Relaxed structures from a DFT study of an adatom of Au on free-standing monolayer GeSe (puckered)

They can include metastable forms and reference structures, such as a clean host or a free molecule. Learned potentials proposed many of the starting structures, and made any amorphous part.

A slab (AuGe50Se50, charge -1), relaxed in r2SCAN+rVV10:
101
Lattice="18.8253 0 0 0 23.1651 0 0 0 19" pbc="T T F"
Se 16.943 21.353 6.761
Ge 15.1 23.019 6.826
Ge 18.787 23.019 6.826
Ge 15.077 4.555 6.949
Ge 18.81 4.555 6.949
Ge 3.741 4.581 6.968
Ge 7.53 4.582 6.962
Ge 11.32 4.581 6.968
Ge 3.756 9.243 6.992
Ge 7.53 9.243 6.995
Ge 11.305 9.243 6.991
Ge 15.066 9.251 6.991
Ge 18.821 9.251 6.992
Ge -0.002 13.926 7.037
Ge 3.758 13.895 7.016
Ge 7.53 13.871 7.015
Ge 11.303 13.895 7.016
Ge 15.063 13.926 7.037
Ge 3.771 18.493 7.016
Ge 7.53 18.464 6.999
Ge 11.29 18.493 7.015
Ge 3.729 23.062 6.956
Ge 7.53 23.114 6.971
Ge 11.332 23.062 6.955
Se 16.943 2.823 7.085
Se 1.875 2.851 7.094
Se 5.638 2.863 7.092
Se 9.423 2.863 7.091
Se 13.186 2.851 7.094
Se 1.873 7.518 7.116
Se 5.643 7.516 7.12
Se 9.418 7.516 7.12
Se 13.188 7.518 7.115
Se 16.943 7.524 7.116
Se 5.639 12.147 7.127
Se 9.422 12.147 7.126
Se 1.869 12.175 7.147
Se 13.192 12.175 7.147
Se 5.655 16.742 7.147
Se 9.406 16.742 7.147
Ge 15.094 18.607 7.081
Ge 18.792 18.607 7.083
Se 1.883 21.312 7.099
Se 13.179 21.313 7.099
Se 5.655 21.384 7.113
Se 9.406 21.384 7.112
Se 16.943 12.191 7.156
Se 1.873 16.816 7.155
Se 13.188 16.815 7.154
Se 16.943 16.836 7.18
Se 15.088 0.436 9.337
Se 18.799 0.436 9.338
Se 3.751 0.525 9.402
Se 11.31 0.524 9.402
Se 7.531 0.562 9.418
Se 3.754 5.176 9.421
Se 7.531 5.174 9.415
Se 11.307 5.176 9.421
Se 15.07 5.167 9.405
Se 18.816 5.167 9.405
Se 3.756 9.827 9.443
Se 7.531 9.831 9.444
Se 11.305 9.827 9.442
Se 15.066 9.837 9.445
Se 18.82 9.837 9.445
Se 7.531 19.08 9.446
Ge 16.943 2.149 9.543
Ge 1.811 2.187 9.54
Ge 13.25 2.187 9.54
Ge 5.621 2.264 9.541
Ge 9.44 2.264 9.541
Se 7.531 14.425 9.471
Se 0.001 14.506 9.485
Se 3.762 14.462 9.465
Se 11.299 14.462 9.464
Se 15.06 14.506 9.485
Se 0.022 19.057 9.547
Se 3.788 19.084 9.466
Se 11.274 19.084 9.466
Se 15.039 19.057 9.545
Ge 1.863 6.894 9.562
Ge 5.64 6.897 9.565
Ge 9.421 6.897 9.565
Ge 13.198 6.894 9.561
Ge 16.943 6.892 9.561
Ge 1.877 11.563 9.59
Ge 5.641 11.557 9.574
Ge 9.42 11.557 9.574
Ge 13.184 11.563 9.59
Ge 16.943 11.57 9.595
Ge 1.888 16.231 9.604
Ge 5.654 16.168 9.597
Ge 9.407 16.168 9.597
Ge 13.173 16.231 9.603
Ge 16.943 16.254 9.626
Ge 1.867 20.8 9.586
Ge 5.654 20.809 9.572
Ge 9.408 20.809 9.572
Ge 13.194 20.8 9.585
Ge 16.943 20.819 9.852
Au 16.94 20.608 12.239

A slab (AuGe50Se50, charge -2, net moment 1 μB), relaxed in r2SCAN+rVV10:
101
Lattice="18.8253 0 0 0 23.1651 0 0 0 19" pbc="T T F"
Ge -0.001 9.224 7.235
Ge 3.762 9.223 7.214
Ge 15.062 9.223 7.214
Ge 7.532 9.259 7.203
Ge 11.291 9.259 7.202
Ge 7.526 13.864 7.218
Ge 11.296 13.864 7.218
Se 9.411 12.102 7.275
Se 5.609 12.165 7.341
Se 13.214 12.165 7.34
Ge -0.001 13.927 7.346
Ge 3.75 13.918 7.297
Ge 15.074 13.918 7.297
Ge 7.536 4.516 7.388
Ge 11.289 4.516 7.388
Ge -0.001 4.627 7.392
Ge 3.818 4.607 7.372
Ge 15.007 4.607 7.373
Se 1.878 7.502 7.419
Se 5.655 7.518 7.384
Se 9.412 7.537 7.381
Se 13.169 7.519 7.384
Se 16.946 7.502 7.419
Se 1.872 12.185 7.408
Se 16.951 12.185 7.407
Ge 7.531 18.497 7.442
Ge 11.295 18.497 7.442
Se 5.675 16.746 7.459
Se 13.15 16.745 7.461
Se 9.413 16.78 7.49
Se 1.915 2.939 7.629
Se 16.91 2.939 7.629
Ge 3.785 18.525 7.608
Ge 15.04 18.525 7.608
Se 5.645 2.838 7.675
Se 9.412 2.803 7.671
Se 13.18 2.838 7.675
Se 1.853 16.84 7.659
Se 16.97 16.838 7.66
Ge -0.001 18.61 7.72
Ge 0.001 23.071 7.727
Ge 7.469 23.099 7.655
Ge 11.356 23.099 7.654
Se 9.413 21.428 7.764
Ge 3.667 23.064 7.768
Ge 15.159 23.065 7.768
Se 5.588 21.386 7.898
Se 13.237 21.386 7.896
Se 1.815 21.408 8.244
Se 17.011 21.409 8.243
Se 7.529 9.871 9.648
Se 11.294 9.872 9.647
Se -0.001 9.839 9.693
Se 3.765 9.844 9.665
Se 15.059 9.845 9.665
Ge 9.411 11.611 9.747
Se 7.54 14.341 9.676
Se 11.283 14.339 9.676
Se -0.001 5.3 9.831
Se 3.794 5.327 9.802
Se 7.544 5.298 9.789
Se 11.28 5.298 9.789
Se 15.03 5.328 9.802
Ge 5.642 11.577 9.801
Ge 13.181 11.577 9.8
Se -0.001 14.381 9.826
Se 3.785 14.424 9.773
Se 15.038 14.423 9.774
Ge 1.891 7.025 9.909
Ge 5.679 7.04 9.868
Ge 9.412 7.023 9.862
Ge 13.145 7.04 9.868
Ge 16.933 7.025 9.909
Ge 1.882 11.559 9.854
Ge 16.942 11.559 9.854
Ge 9.413 16.03 9.915
Ge 5.667 16.158 9.908
Ge 13.155 16.156 9.911
Se 7.576 18.957 9.939
Se 11.251 18.958 9.939
Se 0 0.978 10.047
Se 7.524 0.599 10.084
Se 11.301 0.599 10.083
Se 3.754 0.72 10.15
Se 15.071 0.719 10.15
Ge 1.958 2.582 10.133
Ge 16.866 2.582 10.134
Ge 1.888 16.106 10.063
Ge 16.934 16.105 10.064
Se 3.912 18.753 10.072
Se 14.915 18.756 10.072
Ge 9.413 2.314 10.159
Ge 5.674 2.375 10.174
Ge 13.151 2.375 10.174
Ge 9.413 20.69 10.174
Se 0 18.898 10.268
Ge 5.636 20.564 10.3
Ge 13.191 20.565 10.298
Ge 1.797 20.63 10.724
Ge 17.03 20.633 10.725
Au 0.001 22.007 11.798

A slab (AuGe50Se50, charge +1), relaxed in HSE06:
101
Lattice="18.9911 0 0 0 23.0254 0 0 0 19" pbc="T T F"
Ge 0 18.157 7.515
Ge 0 9.142 7.609
Ge 7.619 9.149 7.625
Ge 11.372 9.149 7.625
Ge 3.823 9.15 7.619
Ge 15.168 9.15 7.619
Ge 0 13.724 7.628
Ge 3.831 13.729 7.628
Ge 15.161 13.729 7.628
Ge 7.62 4.513 7.722
Ge 11.372 4.513 7.722
Ge 3.86 4.603 7.71
Ge 15.132 4.603 7.71
Ge 0 4.652 7.735
Se 1.914 7.417 7.75
Se 17.078 7.417 7.75
Se 1.917 12.008 7.718
Se 5.74 12.014 7.748
Se 13.251 12.014 7.749
Se 17.074 12.008 7.718
Ge 7.601 13.784 7.663
Ge 11.39 13.784 7.663
Se 5.723 7.422 7.753
Se 9.496 7.403 7.762
Se 13.269 7.422 7.753
Se 9.496 12.067 7.772
Se 1.957 16.531 7.769
Se 17.035 16.531 7.769
Ge 3.77 18.38 7.819
Ge 15.222 18.381 7.819
Ge 0 0.001 7.857
Ge 3.776 0.013 7.906
Ge 15.216 0.013 7.906
Se 5.706 2.807 7.903
Se 9.496 2.762 7.915
Se 13.285 2.808 7.903
Se 1.923 2.918 7.879
Se 17.068 2.918 7.879
Se 5.693 16.726 7.919
Se 13.299 16.726 7.92
Se 9.496 16.769 7.929
Ge 7.586 18.487 7.855
Ge 11.405 18.487 7.855
Ge 7.584 23 7.862
Ge 11.407 23 7.862
Se 5.646 21.286 8.009
Se 9.496 21.269 7.981
Se 13.345 21.286 8.01
Se 1.865 21.295 8.107
Se 17.126 21.295 8.108
Se 0 18.597 9.996
Se 0 9.72 10.063
Se 3.814 9.722 10.077
Se 7.614 9.723 10.088
Se 11.377 9.723 10.088
Se 15.177 9.722 10.077
Se 0 14.23 10.103
Se 3.824 14.244 10.105
Se 15.168 14.244 10.106
Se 7.604 14.328 10.14
Se 11.388 14.328 10.14
Se 0 0.971 10.234
Se 0 5.22 10.179
Se 3.827 5.213 10.159
Se 7.607 5.164 10.158
Se 11.384 5.164 10.158
Se 15.164 5.213 10.159
Ge 5.744 6.93 10.227
Ge 9.496 6.899 10.235
Ge 13.248 6.93 10.227
Ge 1.921 6.951 10.227
Ge 17.07 6.951 10.227
Ge 1.908 11.446 10.181
Ge 5.717 11.448 10.208
Ge 13.274 11.448 10.208
Ge 17.083 11.446 10.181
Ge 9.496 11.457 10.23
Ge 1.912 15.939 10.238
Ge 17.08 15.939 10.238
Se 7.588 0.542 10.316
Se 11.403 0.542 10.316
Se 3.791 0.665 10.328
Se 15.2 0.666 10.328
Ge 5.687 16.001 10.341
Ge 13.305 16.001 10.341
Ge 9.496 16.059 10.348
Se 3.751 18.903 10.343
Se 15.241 18.903 10.344
Se 7.565 19.004 10.328
Se 11.426 19.004 10.328
Ge 5.74 2.339 10.384
Ge 9.496 2.272 10.392
Ge 13.251 2.34 10.384
Ge 2.047 2.559 10.353
Ge 16.944 2.559 10.353
Ge 1.739 20.357 10.401
Ge 17.254 20.358 10.402
Ge 9.496 20.734 10.441
Ge 5.664 20.722 10.457
Ge 13.328 20.722 10.457
Au 0.002 21.823 11.485

A slab (AuGe50Se50, net moment 1 μB), relaxed in HSE06:
101
Lattice="18.9911 0 0 0 23.0254 0 0 0 19" pbc="T T F"
Ge 3.804 9.185 7.407
Ge 7.604 9.199 7.401
Ge 11.37 9.201 7.403
Ge 15.172 9.187 7.409
Ge 18.984 9.178 7.409
Ge 3.8 13.797 7.45
Ge 7.592 13.803 7.438
Ge 11.386 13.799 7.437
Ge 15.176 13.792 7.447
Ge 7.605 4.52 7.518
Ge 11.369 4.522 7.519
Ge 3.847 4.609 7.515
Ge 15.127 4.611 7.516
Ge 18.984 4.644 7.541
Se 1.899 7.449 7.54
Se 17.078 7.45 7.54
Se 5.707 7.463 7.528
Se 9.487 7.46 7.534
Se 13.268 7.465 7.529
Se 1.897 12.065 7.524
Se 5.696 12.064 7.515
Se 9.488 12.061 7.499
Se 13.28 12.058 7.514
Se 17.08 12.061 7.523
Ge 18.983 13.796 7.468
Se 5.705 16.67 7.638
Se 13.274 16.674 7.64
Ge 18.984 18.327 7.564
Ge 7.589 18.425 7.609
Ge 11.389 18.427 7.611
Se 5.695 2.823 7.728
Se 9.488 2.782 7.729
Se 13.279 2.825 7.728
Se 1.919 2.923 7.699
Se 17.056 2.926 7.699
Se 1.91 16.626 7.651
Se 17.066 16.625 7.654
Se 9.49 16.701 7.657
Ge 3.796 18.398 7.679
Ge 15.184 18.398 7.682
Ge 7.555 22.977 7.709
Ge 11.417 22.978 7.707
Ge 18.984 22.985 7.726
Se 9.487 21.268 7.813
Ge 3.736 22.982 7.776
Ge 15.236 22.985 7.771
Se 5.637 21.26 7.89
Se 13.337 21.261 7.884
Se 1.835 21.279 8.077
Se 17.137 21.28 8.06
Se 7.601 5.218 9.938
Se 11.373 5.221 9.939
Se 3.801 9.761 9.86
Se 7.597 9.775 9.856
Se 11.377 9.774 9.858
Se 15.176 9.761 9.862
Se 18.985 9.76 9.862
Se 3.812 14.294 9.924
Se 7.598 14.3 9.907
Se 11.38 14.299 9.906
Se 15.164 14.289 9.921
Se 18.984 14.271 9.941
Se 3.821 5.254 9.952
Se 15.154 5.257 9.953
Se 18.984 5.253 9.977
Ge 1.911 6.981 10.015
Ge 5.731 6.974 10
Ge 9.487 6.953 10.004
Ge 13.244 6.977 10
Ge 17.065 6.983 10.015
Ge 1.899 11.488 9.975
Ge 5.699 11.496 9.971
Ge 9.487 11.514 9.959
Ge 13.276 11.495 9.971
Ge 17.079 11.488 9.975
Se 7.585 0.569 10.145
Se 11.39 0.57 10.144
Se 18.981 0.959 10.088
Ge 1.902 15.996 10.091
Ge 5.695 16.045 10.078
Ge 9.488 16.019 10.088
Ge 13.283 16.04 10.077
Ge 17.074 15.992 10.094
Se 18.98 18.701 10.066
Se 7.6 18.9 10.093
Se 11.379 18.904 10.095
Se 3.783 0.681 10.178
Se 15.191 0.683 10.175
Ge 9.487 2.295 10.207
Ge 5.725 2.35 10.211
Ge 13.249 2.352 10.21
Ge 2.009 2.559 10.178
Ge 16.965 2.563 10.177
Se 3.848 18.759 10.171
Se 15.125 18.765 10.177
Ge 5.668 20.568 10.319
Ge 9.487 20.642 10.251
Ge 13.305 20.577 10.314
Ge 1.782 20.442 10.472
Ge 17.183 20.442 10.453
Au 18.968 21.882 11.599

A slab (AuGe50Se50, net moment 1 μB), relaxed in HSE06:
101
Lattice="18.9911 0 0 0 23.0254 0 0 0 19" pbc="T T F"
Ge 0 9.172 7.425
Ge 3.811 9.179 7.425
Ge 7.612 9.193 7.419
Ge 11.378 9.193 7.42
Ge 15.179 9.179 7.425
Ge 7.598 13.787 7.444
Ge 11.392 13.786 7.444
Ge 7.613 4.52 7.522
Ge 11.378 4.521 7.522
Ge 0 4.64 7.542
Ge 3.855 4.608 7.518
Ge 15.135 4.608 7.518
Se 5.714 7.458 7.543
Se 9.495 7.453 7.549
Se 13.276 7.458 7.544
Se 1.904 12.049 7.534
Se 5.704 12.047 7.527
Se 9.495 12.047 7.513
Se 13.287 12.046 7.527
Se 17.086 12.049 7.534
Ge -0.001 13.782 7.471
Ge 3.808 13.78 7.453
Ge 15.182 13.78 7.453
Ge -0.001 18.31 7.543
Se 1.906 7.443 7.555
Se 17.085 7.443 7.555
Se 1.918 16.61 7.642
Se 17.072 16.61 7.642
Se 5.711 16.659 7.633
Se 13.279 16.659 7.633
Ge 7.595 18.413 7.597
Ge 11.395 18.413 7.597
Se 5.703 2.821 7.721
Se 9.495 2.781 7.721
Se 13.287 2.822 7.722
Se 1.926 2.921 7.692
Se 17.064 2.921 7.692
Se 9.495 16.688 7.651
Ge 3.801 18.384 7.666
Ge 15.189 18.384 7.665
Ge 0 22.976 7.702
Ge 7.565 22.97 7.689
Ge 11.425 22.97 7.689
Se 9.495 21.261 7.793
Ge 3.746 22.976 7.753
Ge 15.244 22.976 7.753
Se 5.646 21.252 7.865
Se 13.344 21.252 7.864
Se 1.844 21.27 8.041
Se 17.146 21.27 8.041
Se 7.608 5.205 9.947
Se 11.382 5.205 9.947
Se 0 9.753 9.878
Se 3.807 9.753 9.878
Se 7.605 9.766 9.875
Se 11.385 9.766 9.875
Se 15.183 9.752 9.878
Se -0.001 14.268 9.942
Se 3.819 14.287 9.924
Se 7.604 14.295 9.91
Se 11.386 14.295 9.91
Se 15.171 14.287 9.924
Se 0 5.238 9.982
Se 3.828 5.241 9.958
Se 15.162 5.241 9.959
Ge 9.495 6.939 10.017
Ge 1.918 6.967 10.027
Ge 5.737 6.961 10.013
Ge 13.253 6.961 10.013
Ge 17.073 6.967 10.028
Ge 1.905 11.481 9.988
Ge 5.706 11.487 9.985
Ge 9.495 11.506 9.974
Ge 13.284 11.487 9.985
Ge 17.086 11.481 9.988
Se -0.001 18.696 10.042
Se 7.592 0.557 10.128
Se 11.398 0.556 10.128
Se -0.001 0.943 10.067
Ge 1.909 15.991 10.086
Ge 5.701 16.038 10.074
Ge 9.495 16.016 10.085
Ge 13.289 16.038 10.074
Ge 17.081 15.991 10.085
Se 7.605 18.898 10.079
Se 11.385 18.898 10.078
Se 3.79 0.666 10.158
Se 15.2 0.666 10.159
Ge 5.731 2.336 10.201
Ge 9.495 2.282 10.197
Ge 13.259 2.336 10.201
Ge 2.016 2.544 10.168
Ge 16.974 2.544 10.168
Se 3.855 18.758 10.158
Se 15.135 18.758 10.157
Ge 9.495 20.638 10.232
Ge 5.676 20.57 10.296
Ge 13.314 20.57 10.295
Ge 1.795 20.437 10.437
Ge 17.195 20.437 10.437
Au 0 21.868 11.581

A slab (AuGe50Se50, charge -1), relaxed in HSE06:
101
Lattice="18.9911 0 0 0 23.0254 0 0 0 19" pbc="T T F"
Ge 0 9.172 7.22
Ge 3.798 9.181 7.196
Ge 7.604 9.223 7.168
Ge 11.387 9.223 7.168
Ge 15.193 9.181 7.197
Se 9.495 11.998 7.185
Ge 7.595 13.773 7.198
Ge 11.395 13.773 7.199
Se 1.896 7.438 7.348
Se 17.095 7.438 7.348
Se 5.705 7.469 7.306
Se 9.495 7.49 7.295
Se 13.286 7.47 7.306
Se 1.888 12.095 7.342
Se 5.652 12.074 7.266
Se 13.339 12.075 7.266
Se 17.102 12.095 7.343
Ge 3.783 13.838 7.298
Ge 15.207 13.839 7.298
Ge 7.613 4.482 7.372
Ge 11.379 4.482 7.372
Ge 0 4.613 7.423
Ge 3.858 4.589 7.39
Ge 15.133 4.589 7.39
Ge 0 13.847 7.35
Se 5.728 16.609 7.43
Se 13.262 16.609 7.431
Se 9.495 16.632 7.45
Ge 7.604 18.359 7.463
Ge 11.386 18.359 7.463
Se 9.496 2.755 7.646
Se 1.935 2.912 7.623
Se 17.056 2.912 7.623
Se 1.871 16.7 7.642
Se 17.119 16.7 7.642
Se 5.702 2.806 7.656
Se 13.289 2.806 7.656
Ge 3.829 18.389 7.658
Ge 15.161 18.389 7.659
Ge 7.535 22.944 7.714
Ge 11.457 22.944 7.714
Ge 0 18.464 7.785
Se 9.496 21.267 7.794
Ge 0 22.936 7.869
Ge 3.692 22.907 7.874
Ge 15.298 22.908 7.874
Se 5.632 21.229 7.963
Se 13.359 21.229 7.964
Se 1.821 21.254 8.379
Se 17.169 21.255 8.38
Se 3.802 9.764 9.642
Se 7.597 9.801 9.611
Se 11.393 9.801 9.611
Se 15.189 9.765 9.643
Se 0 9.767 9.669
Ge 5.699 11.513 9.72
Ge 13.291 11.513 9.721
Ge 9.495 11.558 9.656
Se 7.61 14.19 9.66
Se 11.38 14.189 9.66
Se 0 5.294 9.841
Se 3.84 5.309 9.802
Se 7.619 5.284 9.756
Se 11.372 5.284 9.757
Se 15.151 5.309 9.802
Ge 1.922 7.021 9.83
Ge 5.744 7.034 9.784
Ge 9.496 7.021 9.772
Ge 13.247 7.034 9.784
Ge 17.069 7.021 9.83
Ge 1.905 11.494 9.78
Ge 17.086 11.494 9.78
Se 0 14.245 9.832
Se 3.827 14.281 9.777
Se 15.163 14.281 9.778
Ge 9.495 15.885 9.872
Ge 5.717 16.038 9.879
Ge 13.273 16.038 9.879
Ge 1.918 15.968 10.037
Ge 17.073 15.969 10.037
Se 7.656 18.763 9.964
Se 11.334 18.762 9.964
Se 7.597 0.607 10.127
Se 11.394 0.606 10.127
Se 0 1.04 10.132
Ge 9.496 2.325 10.139
Ge 1.994 2.638 10.116
Ge 16.997 2.637 10.116
Se 3.977 18.535 10.121
Se 15.012 18.534 10.122
Se 3.806 0.772 10.214
Se 15.186 0.77 10.214
Ge 5.754 2.408 10.155
Ge 13.238 2.407 10.155
Ge 9.495 20.513 10.191
Se 0 18.673 10.338
Ge 5.703 20.359 10.344
Ge 13.287 20.359 10.344
Ge 1.783 20.406 10.813
Ge 17.207 20.406 10.814
Au -0.001 21.872 11.832

A slab (AuGe50Se50, charge +1), relaxed in rev-vdW-DF2:
101
Lattice="19.7983 0 0 0 21.4263 0 0 0 19" pbc="T T F"
Se 1.993 6.849 7.523
Se 5.951 6.829 7.489
Se 9.905 6.838 7.487
Se 13.851 6.854 7.5
Se 17.816 6.855 7.524
Ge 3.977 8.601 7.544
Ge 7.938 8.588 7.527
Ge 11.877 8.605 7.53
Ge 15.832 8.611 7.544
Se 1.998 11.129 7.492
Se 5.96 11.136 7.488
Se 9.875 11.145 7.479
Se 13.833 11.143 7.476
Se 17.819 11.128 7.494
Ge 7.915 12.905 7.549
Ge 11.854 12.893 7.548
Se 9.914 2.533 7.599
Se 5.954 2.56 7.614
Se 13.866 2.557 7.617
Se 17.814 2.626 7.636
Ge 4.004 4.347 7.635
Ge 7.949 4.307 7.612
Ge 11.888 4.304 7.601
Ge 15.819 4.357 7.632
Ge 0.005 8.608 7.558
Ge 0.011 12.872 7.56
Ge 3.982 12.883 7.556
Ge 15.832 12.877 7.555
Se 2.009 15.4 7.554
Se 13.829 15.415 7.551
Se 17.809 15.393 7.568
Se 5.919 15.484 7.586
Se 9.891 15.484 7.577
Ge 0.028 17.107 7.632
Se 9.907 19.724 7.623
Ge 7.918 0.051 7.679
Ge 11.899 0.056 7.702
Se 2 2.601 7.681
Ge 0.01 4.373 7.667
Ge 15.799 17.125 7.668
Ge 3.957 17.218 7.667
Ge 7.909 17.242 7.656
Ge 11.862 17.224 7.651
Se 5.907 19.743 7.658
Se 13.905 19.733 7.699
Ge 3.944 0.095 7.756
Ge 15.867 0.069 7.828
Se 1.925 19.774 7.782
Ge 19.767 0.084 7.894
Se 17.829 19.675 7.914
Ge 6.019 6.534 10.015
Ge 9.918 6.511 10.02
Ge 13.822 6.53 10.031
Ge 5.956 10.747 10.009
Ge 9.894 10.749 10
Ge 17.813 10.748 10.016
Ge 1.999 10.75 10.014
Ge 13.844 10.761 9.999
Ge 6.018 2.227 10.146
Ge 9.913 2.193 10.128
Se 7.949 4.752 10.121
Se 11.872 4.755 10.11
Se 15.817 4.792 10.147
Ge 1.997 6.555 10.054
Ge 17.806 6.56 10.058
Se 0.008 9 10.078
Se 3.981 8.999 10.063
Se 7.924 8.982 10.054
Se 11.865 9.006 10.053
Se 15.821 9.01 10.063
Se 0.017 13.212 10.093
Se 3.997 13.225 10.089
Se 11.836 13.236 10.083
Se 15.812 13.215 10.088
Se 7.917 13.275 10.081
Ge 2.014 14.943 10.064
Ge 13.82 14.949 10.058
Ge 17.819 14.93 10.079
Ge 5.95 15.02 10.091
Ge 9.879 15.03 10.082
Ge 9.892 19.339 10.14
Se 7.942 0.432 10.202
Se 11.885 0.43 10.224
Ge 13.824 2.263 10.156
Ge 2.252 2.469 10.206
Ge 17.747 2.455 10.168
Se 4.001 4.791 10.157
Se 19.795 4.812 10.171
Se 0.053 17.348 10.197
Se 15.739 17.384 10.249
Se 3.935 17.573 10.207
Se 7.909 17.575 10.185
Se 11.882 17.583 10.183
Ge 17.793 18.772 10.228
Ge 5.941 19.335 10.169
Ge 13.811 19.355 10.198
Se 4.008 0.51 10.274
Se 15.813 0.576 10.308
Ge 1.981 19.299 10.264
Se 0.101 0.863 10.365
Au 18.406 20.667 11.524

A slab (AuGe50Se50, net moment 1 μB), relaxed in rev-vdW-DF2:
101
Lattice="19.7983 0 0 0 21.4263 0 0 0 19" pbc="T T F"
Se 9.899 6.835 7.399
Se 1.991 6.857 7.394
Se 5.964 6.853 7.387
Se 13.834 6.853 7.384
Se 17.808 6.857 7.392
Ge 0 8.61 7.443
Ge 3.984 8.609 7.441
Ge 7.944 8.606 7.439
Ge 11.853 8.606 7.438
Ge 15.814 8.608 7.44
Se 1.989 11.132 7.386
Se 5.958 11.141 7.379
Se 13.84 11.14 7.377
Se 17.809 11.132 7.385
Se 9.899 11.152 7.369
Se 5.943 2.533 7.541
Se 9.899 2.502 7.527
Se 13.855 2.533 7.538
Se 2.02 2.635 7.507
Se 17.778 2.635 7.505
Ge 7.926 4.272 7.522
Ge 11.871 4.272 7.521
Ge 0 4.369 7.528
Ge 4.014 4.352 7.513
Ge 15.784 4.352 7.511
Ge 0 12.884 7.48
Ge 3.975 12.886 7.475
Ge 7.923 12.911 7.475
Ge 11.874 12.911 7.474
Ge 15.823 12.885 7.473
Se 2.004 15.386 7.47
Se 5.945 15.441 7.482
Se 13.853 15.441 7.48
Se 17.794 15.386 7.468
Se 9.899 15.462 7.488
Ge 0 17.107 7.503
Ge 0 0.011 7.563
Ge 7.888 0.018 7.641
Ge 11.909 0.018 7.64
Ge 7.919 17.212 7.592
Ge 11.879 17.211 7.59
Se 5.889 19.695 7.627
Se 9.899 19.706 7.571
Se 13.909 19.695 7.625
Ge 3.894 0.023 7.69
Ge 15.904 0.023 7.688
Ge 3.966 17.18 7.66
Ge 15.833 17.18 7.658
Se 1.914 19.711 7.859
Se 17.884 19.711 7.858
Ge 1.996 6.547 9.923
Ge 5.989 6.529 9.914
Ge 9.899 6.496 9.929
Ge 13.809 6.529 9.912
Ge 17.802 6.547 9.921
Ge 1.989 10.745 9.902
Ge 17.809 10.745 9.901
Ge 5.957 10.752 9.898
Ge 9.899 10.774 9.89
Ge 13.841 10.752 9.896
Se -0.001 0.859 9.997
Ge 2.114 2.412 10.035
Ge 17.684 2.412 10.033
Se 7.933 4.745 10.022
Se 11.866 4.745 10.02
Se 0 4.806 10.032
Se 3.996 4.8 10.026
Se 15.802 4.8 10.024
Se 0 8.993 9.963
Se 3.977 8.997 9.959
Se 7.934 9.005 9.958
Se 11.864 9.005 9.956
Se 15.821 8.997 9.957
Se 0 13.193 10.008
Se 3.987 13.212 10.006
Se 7.935 13.237 10.001
Se 11.864 13.237 10
Se 15.811 13.211 10.004
Ge 1.994 14.937 9.977
Ge 17.804 14.937 9.975
Ge 5.936 15.002 9.99
Ge 9.899 14.994 9.992
Ge 13.863 15.002 9.988
Se 0 17.303 10.049
Ge 5.948 2.204 10.076
Ge 9.899 2.173 10.056
Ge 13.85 2.204 10.073
Se 7.922 17.54 10.123
Se 11.877 17.541 10.122
Ge 5.929 19.263 10.136
Ge 9.899 19.31 10.082
Ge 13.87 19.263 10.134
Se 7.916 0.421 10.152
Se 11.883 0.421 10.15
Se 3.947 0.495 10.176
Se 15.85 0.495 10.173
Se 4.021 17.402 10.207
Se 15.777 17.402 10.204
Ge 1.899 19.075 10.362
Ge 17.898 19.075 10.36
Au -0.001 20.309 11.631

A slab (AuGe50Se50, charge -1), relaxed in rev-vdW-DF2:
101
Lattice="19.7983 0 0 0 21.4263 0 0 0 19" pbc="T T F"
Se 2.003 2.6 7.145
Se 17.795 2.6 7.145
Ge 0 17.167 7.065
Ge 0 21.389 7.067
Se 5.944 2.55 7.224
Se 9.899 2.531 7.237
Se 13.854 2.55 7.224
Ge 0 4.332 7.209
Ge 3.979 4.329 7.231
Ge 15.819 4.329 7.231
Se 1.988 6.876 7.16
Se 5.957 6.872 7.19
Se 9.899 6.862 7.213
Se 13.841 6.872 7.189
Se 17.811 6.876 7.16
Ge 0 8.627 7.231
Ge 3.976 8.628 7.248
Ge 15.822 8.628 7.247
Se 1.987 11.157 7.183
Se 5.951 11.158 7.208
Se 9.899 11.175 7.212
Se 13.848 11.157 7.208
Se 17.811 11.158 7.183
Se 2.002 15.41 7.194
Se 17.796 15.41 7.194
Se 1.937 19.681 7.245
Se 17.861 19.681 7.246
Ge 7.887 0.006 7.333
Ge 11.911 0.006 7.333
Ge 7.917 4.293 7.27
Ge 11.881 4.293 7.27
Ge 7.935 8.63 7.269
Ge 11.863 8.63 7.269
Ge 0 12.92 7.269
Ge 3.972 12.917 7.279
Ge 7.917 12.939 7.306
Ge 11.882 12.939 7.306
Ge 15.827 12.917 7.279
Se 9.899 15.44 7.264
Se 5.927 15.457 7.264
Se 13.871 15.457 7.264
Ge 7.905 17.194 7.347
Ge 11.893 17.194 7.347
Se 5.908 19.672 7.286
Se 9.899 19.701 7.28
Se 13.89 19.672 7.286
Ge 3.878 21.401 7.268
Ge 15.92 21.401 7.269
Ge 3.915 17.234 7.414
Ge 15.884 17.233 7.414
Se 0 0.481 9.592
Se 0 17.452 9.572
Ge 1.963 2.2 9.666
Ge 5.892 2.16 9.745
Ge 13.906 2.16 9.745
Ge 17.835 2.2 9.666
Se 0 4.733 9.727
Se 15.839 4.731 9.75
Ge 1.979 6.483 9.676
Ge 5.941 6.476 9.704
Ge 9.899 6.464 9.726
Ge 13.857 6.476 9.704
Ge 17.819 6.483 9.676
Se 0 9.002 9.749
Ge 1.978 10.763 9.695
Ge 5.943 10.762 9.719
Ge 9.899 10.783 9.726
Ge 13.856 10.762 9.719
Ge 17.82 10.763 9.695
Ge 1.98 15.029 9.718
Ge 17.818 15.029 9.718
Se 3.912 0.422 9.783
Se 7.903 0.424 9.839
Se 11.895 0.424 9.839
Se 15.887 0.422 9.783
Ge 9.899 2.168 9.757
Se 3.959 4.731 9.75
Se 7.917 4.714 9.781
Se 11.881 4.714 9.781
Se 3.959 9.001 9.765
Se 7.924 9.013 9.785
Se 11.875 9.013 9.785
Se 15.839 9.001 9.764
Se 0 13.257 9.786
Se 3.957 13.275 9.8
Se 7.914 13.283 9.823
Se 11.884 13.283 9.823
Se 15.841 13.275 9.8
Ge 9.899 15.032 9.774
Ge 5.913 15.062 9.775
Ge 13.885 15.062 9.775
Ge 5.882 19.29 9.813
Ge 9.899 19.321 9.795
Ge 13.917 19.29 9.813
Se 3.94 17.517 9.944
Se 15.858 17.516 9.943
Se 7.911 17.567 9.866
Se 11.888 17.567 9.866
Ge 1.786 19.288 9.993
Ge 18.013 19.288 9.993
Au 0.001 19.651 11.935
